Relaxed crystal structures

Na2Mo3Te3O16 (C2), relaxed in r2SCAN+rVV10:
{"group": "C2", "cell": {"a": 10.261, "b": 11.16, "c": 7.237, "beta": 127.97}, "sites": [["Na", "2a", 0, 0, 0], ["Na", "2b", 0, 0.3948, 0.5], ["Mo", "2a", 0, 0.4906, 0], ["Mo", "4c", 0.2289, 0.654, 0.4825], ["Te", "2b", 0, 0.9091, 0.5], ["Te", "4c", 0.2213, 0.7416, 1], ["O", "4c", 0.0259, 0.6454, 0.8365], ["O", "4c", 0.0532, 0.3958, 0.8656], ["O", "4c", 0.0575, 0.154, 0.3211], ["O", "4c", 0.0967, 0.8841, 0.8435], ["O", "4c", 0.1644, 0.7919, 0.5724], ["O", "4c", 0.1894, 0.5496, 0.6179], ["O", "4c", 0.2184, 0.5375, 0.2657], ["O", "4c", 0.2433, 0.7809, 0.2675]]}
